Relaxed structures: I4/mmm Li2CN2(101) on Pnma SrCaSn(001)

5 cells of Li2CN2(101) on 2 of SrCaSn(001), with [11-1] along [010]; the film is strained by +5.0% and −4.0% in the plane and −0.9% along its normal. The learned potential PET-MAD placed the film on the substrate, for up to three pairs of terminations. DFT then relaxed up to 6 Å on each side of the interface, with the rest of the substrate held and the rest of the film rigid, and the same atoms of each slab alone.

The interface (30 C, 20 Ca, 60 Li, 60 N, 20 Sn and 20 Sr atoms), relaxed in r2SCAN+rVV10:
210
Lattice="5.1412 0 0 0 16.8343 0 0 0 56" pbc="T T F"
Sr 3.856 3.979 6.929
Sr 3.856 12.397 6.929
Sn 1.286 2.07 7.659
Sn 1.286 10.487 7.659
Ca 1.28 7.352 7.76
Ca 1.28 15.769 7.76
Ca 3.856 1.185 9.225
Ca 3.856 9.602 9.225
Sn 3.852 6.388 9.494
Sn 3.852 14.806 9.494
Sr 1.285 4.063 10.312
Sr 1.285 12.48 10.312
Sr 1.287 8.272 11.565
Sr 1.287 16.689 11.565
Sn 3.856 2.221 12.292
Sn 3.856 10.638 12.292
Ca 3.856 5.463 12.665
Ca 3.856 13.88 12.665
Ca 1.285 2.954 14.025
Ca 1.285 11.371 14.025
Sn 1.285 6.196 14.398
Sn 1.285 14.613 14.398
Sr 3.856 0.182 15.097
Sr 3.856 8.599 15.097
Sr 3.856 4.39 16.397
Sr 3.856 12.807 16.397
Sn 1.285 1.988 17.096
Sn 1.285 10.405 17.096
Ca 1.285 7.162 17.469
Ca 1.285 15.58 17.469
Ca 3.856 1.255 18.829
Ca 3.856 9.672 18.829
Sn 3.856 6.43 19.202
Sn 3.856 14.847 19.202
Sr 1.285 4.027 19.9
Sr 1.285 12.444 19.9
Sr 1.285 8.235 21.201
Sr 1.285 16.652 21.201
Sn 3.856 2.221 21.899
Sn 3.856 10.638 21.899
Ca 3.856 5.463 22.272
Ca 3.856 13.88 22.272
Ca 1.285 2.954 23.632
Ca 1.285 11.371 23.632
Sn 1.285 6.196 24.005
Sn 1.285 14.613 24.005
Sr 3.861 0.14 24.732
Sr 3.834 8.553 24.667
Sr 3.839 4.359 25.943
Sr 3.822 12.815 25.94
Sn 1.318 2.029 26.809
Sn 1.166 10.552 26.798
Ca 1.215 7.355 26.991
Ca 1.3 15.633 27.044
Ca 3.698 9.654 28.355
Ca 3.93 1.053 28.548
Sn 3.78 6.485 28.455
Sn 3.865 14.76 28.523
Sr 1.219 4.486 29.188
Sr 1.281 12.896 29.583
Li 2.777 16.013 30.768
Li 0.622 9.382 31.012
N 3.865 1.031 31.142
Li 4.526 6.43 31.088
Li 3.743 3.013 31.201
N 1.753 11.088 31.637
C 4.89 0.586 31.673
N 5.062 4.393 31.689
N 0.812 7.672 31.874
C 2.832 10.545 31.873
C 1 3.909 32
N 2.78 14.325 31.989
C 1.899 7.199 32.141
N 3.914 10.016 32.108
C 3.912 13.883 32.094
N 0.753 0.136 32.208
N 2.11 3.425 32.227
N 5.047 13.417 32.243
N 3 6.727 32.431
Li 2.289 1.395 32.501
Li 0.018 11.426 32.517
Li 1.076 15.082 32.557
Li 1.765 12.819 32.724
Li 3.451 4.882 32.798
Li 4.333 8.151 32.785
Li 0.819 0.07 34.255
Li 1.974 3.362 34.325
Li 3.932 10.099 34.288
Li 4.898 13.519 34.311
Li 2.967 6.749 34.418
N 0.208 11.558 34.646
N 2.274 1.401 34.691
N 1.187 14.895 34.719
N 3.321 4.795 34.864
N 4.332 8.235 34.855
C 3.338 0.968 35.122
C 1.266 11.106 35.084
C 2.256 14.459 35.132
C 4.404 4.338 35.205
C 0.262 7.757 35.212
N 0.354 3.878 35.541
N 2.333 10.667 35.509
N 3.33 14.005 35.534
N 4.408 0.536 35.551
N 1.333 7.277 35.575
Li 0.667 1.945 35.958
Li 1.696 5.312 35.958
Li 2.724 8.679 35.958
Li 3.752 12.046 35.958
Li 4.78 15.412 35.958
Li 4.545 0.53 37.607
Li 0.432 3.897 37.607
Li 1.461 7.264 37.607
Li 2.489 10.631 37.607
Li 3.517 13.998 37.607
N 0.883 1.975 38.002
N 1.911 5.342 38.002
N 2.939 8.709 38.002
N 3.968 12.075 38.002
N 4.996 15.442 38.002
C 1.921 1.484 38.446
C 2.949 4.851 38.446
C 3.977 8.218 38.446
C 5.006 11.585 38.446
C 0.893 14.952 38.446
N 2.958 0.993 38.891
N 3.986 4.359 38.891
N 5.014 7.726 38.891
N 0.901 11.093 38.891
N 1.929 14.46 38.891
Li 4.44 2.443 39.284
Li 0.327 5.81 39.284
Li 1.356 9.177 39.284
Li 2.384 12.543 39.284
Li 3.412 15.91 39.284
Li 3.177 1.028 40.933
Li 4.205 4.395 40.933
Li 0.092 7.762 40.933
Li 1.121 11.129 40.933
Li 2.149 14.496 40.933
N 4.656 2.473 41.329
N 0.543 5.84 41.329
N 1.571 9.206 41.329
N 2.599 12.573 41.329
N 3.627 15.94 41.329
C 0.553 1.982 41.773
C 1.581 5.349 41.773
C 2.609 8.716 41.773
C 3.637 12.083 41.773
C 4.665 15.449 41.773
N 1.589 1.49 42.217
N 2.618 4.857 42.217
N 3.646 8.224 42.217
N 4.674 11.591 42.217
N 0.561 14.958 42.217
Li 3.072 2.941 42.611
Li 4.1 6.307 42.611
Li 5.128 9.674 42.611
Li 1.016 13.041 42.611
Li 2.044 16.408 42.611
Li 1.809 1.526 44.26
Li 2.837 4.893 44.26
Li 3.865 8.26 44.26
Li 4.893 11.627 44.26
Li 0.78 14.993 44.26
N 3.287 2.971 44.655
N 4.316 6.337 44.655
N 0.203 9.704 44.655
N 1.231 13.071 44.655
N 2.259 16.438 44.655
C 4.346 2.507 45.069
C 0.233 5.874 45.069
C 1.261 9.241 45.069
C 2.289 12.608 45.069
C 3.317 15.975 45.069
N 0.264 2.048 45.481
N 1.292 5.415 45.481
N 2.32 8.782 45.481
N 3.348 12.148 45.481
N 4.377 15.515 45.481
Li 0.663 0.091 45.934
Li 1.691 3.458 45.934
Li 2.719 6.825 45.934
Li 3.748 10.192 45.934
Li 4.776 13.559 45.934
Li 0.314 2.029 47.545
Li 1.342 5.396 47.545
Li 2.37 8.762 47.545
Li 3.398 12.129 47.545
Li 4.427 15.496 47.545
N 0.664 0.086 48.019
N 1.692 3.453 48.019
N 2.72 6.82 48.019
N 3.749 10.187 48.019
N 4.777 13.554 48.019
C 2.777 2.993 48.381
C 3.806 6.36 48.381
C 4.834 9.727 48.381
C 0.721 13.094 48.381
C 1.749 16.46 48.381
N 3.857 2.536 48.725
N 4.885 5.903 48.725
N 0.772 9.27 48.725
N 1.801 12.636 48.725
N 2.829 16.003 48.725
Li 4.134 0.617 49.094
Li 0.021 3.984 49.094
Li 1.05 7.35 49.094
Li 2.078 10.717 49.094
Li 3.106 14.084 49.094

The strained slab of I4/mmm Li2CN2(101) alone (30 C, 60 Li and 60 N atoms), relaxed in r2SCAN+rVV10:
150
Lattice="5.1412 0 0 0 16.8343 0 0 0 32" pbc="T T F"
Li 3.511 2.867 7.056
Li 4.539 6.234 7.056
Li 0.426 9.601 7.055
Li 1.455 12.968 7.056
Li 2.483 16.335 7.056
N 3.768 0.955 7.429
N 4.796 4.322 7.428
N 0.683 7.689 7.428
N 1.711 11.055 7.428
N 2.74 14.422 7.428
C 4.856 0.494 7.749
C 0.743 3.861 7.749
C 1.771 7.227 7.748
C 2.799 10.594 7.748
C 3.828 13.961 7.749
N 0.806 0.029 8.085
N 1.834 3.396 8.085
N 2.862 6.763 8.085
N 3.89 10.129 8.085
N 4.918 13.496 8.085
Li 2.168 1.459 8.574
Li 3.196 4.826 8.574
Li 4.224 8.193 8.574
Li 0.112 11.559 8.573
Li 1.14 14.927 8.574
Li 0.781 0.034 10.186
Li 1.809 3.401 10.185
Li 2.837 6.768 10.185
Li 3.865 10.135 10.185
Li 4.894 13.502 10.185
N 2.186 1.45 10.633
N 3.214 4.816 10.633
N 4.242 8.183 10.633
N 0.13 11.55 10.633
N 1.158 14.917 10.633
C 3.26 1.002 11.029
C 4.288 4.369 11.029
C 0.175 7.736 11.029
C 1.203 11.103 11.028
C 2.231 14.47 11.029
N 4.335 0.553 11.421
N 0.222 3.921 11.421
N 1.25 7.287 11.421
N 2.279 10.654 11.421
N 3.307 14.021 11.421
Li 0.603 1.955 11.842
Li 1.632 5.322 11.842
Li 2.66 8.689 11.842
Li 3.688 12.056 11.842
Li 4.716 15.422 11.842
Li 4.481 0.54 13.491
Li 0.368 3.907 13.491
Li 1.396 7.274 13.491
Li 2.425 10.641 13.491
Li 3.453 14.008 13.491
N 0.819 1.985 13.887
N 1.847 5.352 13.887
N 2.875 8.719 13.887
N 3.903 12.086 13.887
N 4.932 15.452 13.887
C 1.857 1.494 14.33
C 2.885 4.861 14.33
C 3.913 8.228 14.33
C 4.941 11.595 14.33
C 0.829 14.962 14.33
N 2.893 1.002 14.775
N 3.922 4.369 14.775
N 4.95 7.736 14.775
N 0.837 11.103 14.775
N 1.865 14.47 14.775
Li 4.376 2.453 15.168
Li 0.263 5.82 15.168
Li 1.291 9.187 15.168
Li 2.32 12.553 15.168
Li 3.348 15.92 15.168
Li 3.113 1.038 16.818
Li 4.141 4.405 16.818
Li 0.028 7.772 16.818
Li 1.056 11.139 16.818
Li 2.084 14.506 16.818
N 4.591 2.483 17.213
N 0.479 5.85 17.213
N 1.507 9.216 17.213
N 2.535 12.583 17.213
N 3.563 15.95 17.213
C 0.488 1.992 17.657
C 1.517 5.359 17.657
C 2.545 8.726 17.657
C 3.573 12.093 17.657
C 4.601 15.459 17.657
N 1.525 1.5 18.101
N 2.553 4.867 18.101
N 3.582 8.234 18.101
N 4.61 11.601 18.101
N 0.497 14.968 18.101
Li 3.008 2.951 18.495
Li 4.036 6.317 18.495
Li 5.064 9.684 18.495
Li 0.951 13.051 18.495
Li 1.98 16.418 18.495
Li 1.744 1.536 20.144
Li 2.773 4.903 20.144
Li 3.801 8.27 20.144
Li 4.829 11.636 20.144
Li 0.716 15.003 20.144
N 3.223 2.981 20.54
N 4.251 6.347 20.54
N 0.139 9.714 20.54
N 1.167 13.081 20.54
N 2.195 16.448 20.54
C 4.281 2.517 20.953
C 0.168 5.884 20.953
C 1.197 9.251 20.953
C 2.225 12.618 20.953
C 3.253 15.985 20.953
N 0.2 2.058 21.366
N 1.228 5.425 21.366
N 2.256 8.792 21.366
N 3.284 12.158 21.366
N 4.312 15.525 21.366
Li 0.599 0.101 21.818
Li 1.627 3.468 21.818
Li 2.655 6.835 21.818
Li 3.683 10.202 21.818
Li 4.712 13.569 21.818
Li 0.249 2.039 23.429
Li 1.278 5.405 23.429
Li 2.306 8.772 23.429
Li 3.334 12.139 23.429
Li 4.362 15.506 23.429
N 0.6 0.096 23.904
N 1.628 3.463 23.904
N 2.656 6.83 23.904
N 3.684 10.197 23.904
N 4.713 13.564 23.904
C 2.713 3.003 24.265
C 3.742 6.37 24.265
C 4.77 9.737 24.265
C 0.657 13.104 24.265
C 1.685 16.471 24.265
N 3.793 2.546 24.609
N 4.821 5.913 24.609
N 0.708 9.28 24.609
N 1.736 12.646 24.609
N 2.765 16.013 24.609
Li 4.07 0.627 24.978
Li 5.098 3.994 24.978
Li 0.985 7.36 24.978
Li 2.014 10.727 24.978
Li 3.042 14.094 24.978
